Relaxed crystal structures

Hf2CuSi3 (P63/mmc), relaxed in r2SCAN:
{"group": "P6_3/mmc", "cell": {"a": 5.054, "c": 7.935}, "sites": [["Hf", "4f", "1/3", "2/3", 0.0642], ["Cu", "2a", 0, 0, 0], ["Si", "6h", 0.8273, 0.6546, 0.25]]}

Hf2CuSi3 (Amm2), relaxed in r2SCAN:
{"group": "Amm2", "cell": {"a": 3.666, "b": 3.683, "c": 27.899}, "sites": [["Cu", "2b", 0.5, 0, -0.0004], ["Cu", "2a", 0, 0, 0.5], ["Si", "2a", 0, 0, 0.0545], ["Hf", "2b", 0.5, 0, 0.5859], ["Si", "2b", 0.5, 0, 0.1613], ["Si", "2a", 0, 0, 0.6612], ["Hf", "2a", 0, 0, 0.2372], ["Si", "2b", 0.5, 0, 0.7654], ["Si", "2a", 0, 0, 0.8209], ["Hf", "2b", 0.5, 0, 0.3449], ["Hf", "2a", 0, 0, 0.9177], ["Si", "2b", 0.5, 0, 0.4439]]}

Hf2CuSi3 (Amm2), relaxed in r2SCAN:
{"group": "Amm2", "cell": {"a": 3.652, "b": 3.761, "c": 13.973}, "sites": [["Cu", "2a", 0, 0, 0.5], ["Si", "2b", 0.5, 0, 0.0028], ["Hf", "2a", 0, 0, 0.1544], ["Si", "2b", 0.5, 0, 0.6905], ["Si", "2a", 0, 0, 0.8174], ["Hf", "2b", 0.5, 0, 0.349]]}

Hf2CuSi3 (Pmmn), no spin, relaxed in r2SCAN:
{"group": "Pmmn", "origin": 1, "cell": {"a": 3.624, "b": 3.743, "c": 14.197}, "sites": [["Cu", "2b", 0, 0.5, 0.0008], ["Hf", "2a", 0, 0, 0.1482], ["Si", "2a", 0, 0, 0.8297], ["Si", "2b", 0, 0.5, 0.2948], ["Hf", "2b", 0, 0.5, 0.648], ["Si", "2a", 0, 0, 0.4997]]}

Hf2CuSi3 (P21/m), relaxed in r2SCAN:
{"group": "P2_1/m", "cell": {"a": 6.233, "b": 3.944, "c": 7.383, "beta": 91.09}, "sites": [["Hf", "2e", 0.0094, 0.25, 0.6777], ["Hf", "2e", 0.4981, 0.25, 0.8114], ["Cu", "2e", 0.177, 0.25, 0.0857], ["Si", "2e", 0.6947, 0.25, 0.4084], ["Si", "2e", 0.7941, 0.25, 0.0877], ["Si", "2e", 0.2972, 0.25, 0.3894]]}

Hf2CuSi3 (Pnma), relaxed in r2SCAN:
{"group": "Pnma", "cell": {"a": 6.529, "b": 3.71, "c": 15.441}, "sites": [["Hf", "4c", 0.4768, 0.75, 0.0857], ["Hf", "4c", 0.9428, 0.75, 0.1877], ["Cu", "4c", 0.1375, 0.25, 0.0308], ["Si", "4c", 0.7812, 0.25, 0.0571], ["Si", "4c", 0.2611, 0.25, 0.1724], ["Si", "4c", 0.6225, 0.25, 0.1931]]}

Hf2CuSi3 (Cmcm), relaxed in r2SCAN:
{"group": "Cmcm", "cell": {"a": 3.687, "b": 109.868, "c": 3.688}, "sites": [["Si", "4c", 0, 0.993, 0.25], ["Hf", "4c", 0, 0.5131, 0.25], ["Hf", "4c", 0, 0.9684, 0.25], ["Si", "4c", 0, 0.5377, 0.25], ["Si", "4c", 0, 0.4482, 0.25], ["Hf", "4c", 0, 0.0578, 0.25], ["Hf", "4c", 0, 0.4236, 0.25], ["Si", "4c", 0, 0.0824, 0.25], ["Si", "4c", 0, 0.9036, 0.25], ["Hf", "4c", 0, 0.6035, 0.25], ["Si", "4c", 0, 0.1226, 0.25], ["Si", "4c", 0, 0.3774, 0.25], ["Hf", "4c", 0, 0.8583, 0.25], ["Si", "4c", 0, 0.6491, 0.25], ["Cu", "4c", 0, 0.1632, 0.25], ["Cu", "4c", 0, 0.3367, 0.25], ["Si", "4c", 0, 0.8241, 0.25], ["Hf", "4c", 0, 0.6863, 0.25], ["Si", "4c", 0, 0.8033, 0.25], ["Cu", "4c", 0, 0.2094, 0.25], ["Cu", "4c", 0, 0.2906, 0.25], ["Si", "4c", 0, 0.7237, 0.25], ["Hf", "4c", 0, 0.7691, 0.25], ["Si", "4c", 0, 0.25, 0.25]]}

Hf2CuSi3 (P-4m2), relaxed in r2SCAN:
{"group": "P-4m2", "cell": {"a": 3.7, "c": 6.722}, "sites": [["Cu", "1a", 0, 0, 0], ["Si", "1b", 0.5, 0.5, 0], ["Hf", "2g", 0, 0.5, 0.3401], ["Si", "2g", 0, 0.5, 0.738]]}

Hf2CuSi3 (Pmmn), relaxed in r2SCAN:
{"group": "Pmmn", "origin": 1, "cell": {"a": 3.679, "b": 3.692, "c": 41.243}, "sites": [["Cu", "2b", 0, 0.5, 0.0001], ["Si", "2a", 0, 0, 0.0346], ["Hf", "2a", 0, 0, 0.9388], ["Si", "2a", 0, 0, 0.0899], ["Cu", "2b", 0, 0.5, 0.1234], ["Cu", "2b", 0, 0.5, 0.8764], ["Si", "2a", 0, 0, 0.8381], ["Hf", "2a", 0, 0, 0.1793], ["Hf", "2a", 0, 0, 0.7714], ["Si", "2a", 0, 0, 0.2445], ["Si", "2b", 0, 0.5, 0.7181], ["Hf", "2b", 0, 0.5, 0.3013], ["Si", "2a", 0, 0, 0.3522], ["Si", "2a", 0, 0, 0.648], ["Hf", "2b", 0, 0.5, 0.5968], ["Si", "2b", 0, 0.5, 0.422], ["Si", "2a", 0, 0, 0.5406], ["Hf", "2a", 0, 0, 0.4749]]}

Hf2CuSi3 (Imma), relaxed in r2SCAN:
{"group": "Imma", "cell": {"a": 3.678, "b": 3.685, "c": 55.482}, "sites": [["Hf", "4e", 0, 0.25, 0.0264], ["Hf", "4e", 0, 0.25, 0.1472], ["Hf", "4e", 0, 0.25, 0.5626], ["Hf", "4e", 0, 0.25, 0.7228], ["Cu", "4e", 0, 0.25, 0.396], ["Cu", "4e", 0, 0.25, 0.8961], ["Si", "4e", 0, 0.25, 0.0758], ["Si", "4e", 0, 0.25, 0.2359], ["Si", "4e", 0, 0.25, 0.3153], ["Si", "4e", 0, 0.25, 0.5141], ["Si", "4e", 0, 0.25, 0.6312], ["Si", "4e", 0, 0.25, 0.8154]]}
